Relaxed crystal structures

Ca3H2F4 (P-3m1), relaxed in r2SCAN+rVV10:
{"group": "P-3m1", "cell": {"a": 3.826, "c": 9.357}, "sites": [["Ca", "1a", 0, 0, 0], ["Ca", "2d", "1/3", "2/3", 0.6668], ["H", "2c", 0, 0, 0.2499], ["F", "2d", "1/3", "2/3", 0.9157], ["F", "2d", "1/3", "2/3", 0.4152]]}

CaBeO2 (I-42d), relaxed in r2SCAN+rVV10:
{"group": "I-42d", "cell": {"a": 5.019, "c": 6.351}, "sites": [["Be", "4a", 0, 0, 0], ["Ca", "4b", 0, 0, 0.5], ["O", "8d", 0.1497, 0.25, 0.125]]}

CaBeO2 (P3121), relaxed in r2SCAN+rVV10:
{"group": "P3_121", "cell": {"a": 5.031, "c": 5.695}, "sites": [["Be", "3a", 0.4392, 0, "1/3"], ["Ca", "3b", 0.3484, 0, "5/6"], ["O", "6c", 0.723, 0.147, 0.5385]]}

Ca12MgO13 (R-3), relaxed in r2SCAN+rVV10:
{"group": "R-3", "cell": {"a": 12.091, "c": 8.217}, "sites": [["Mg", "3a", 0, 0, 0], ["Ca", "18f", 0.306, 0.077, -0.0001], ["Ca", "18f", 0.6153, 0.1551, 0.0028], ["O", "3b", 0, 0, 0.5], ["O", "18f", 0.3068, 0.0755, 0.4997], ["O", "18f", 0.6173, 0.1606, 0.4922]]}

Ca26MgO27 (Fm-3m), relaxed in r2SCAN+rVV10:
{"group": "Fm-3m", "cell": {"a": 14.287}, "sites": [["Mg", "4a", 0, 0, 0], ["Ca", "48h", 0, 0.1654, 0.1654], ["Ca", "24e", 0.3329, 0, 0], ["Ca", "32f", 0.3332, 0.3332, 0.3332], ["O", "4b", 0.5, 0.5, 0.5], ["O", "24e", 0.1599, 0, 0], ["O", "32f", 0.1666, 0.1666, 0.1666], ["O", "48i", 0.5, 0.1664, 0.1664]]}

Ca25Mg2O27 (R-3m), relaxed in r2SCAN+rVV10:
{"group": "R-3m", "cell": {"a": 10.064, "c": 24.643}, "sites": [["Ca", "3a", 0, 0, 0], ["Mg", "6c", 0, 0, 0.3335], ["Ca", "18h", 0.8887, 0.1113, 0.1109], ["Ca", "18h", 0.1106, 0.8894, 0.2233], ["Ca", "18h", 0.2232, 0.7768, 0.1102], ["Ca", "18f", 0.3357, 0, 0], ["O", "3b", 0, 0, 0.5], ["O", "6c", 0, 0, 0.1668], ["O", "18h", 0.8935, 0.1065, 0.6135], ["O", "18h", 0.1066, 0.8934, 0.7201], ["O", "18h", 0.2224, 0.7776, 0.611], ["O", "18g", 0.3337, 0, 0.5]]}
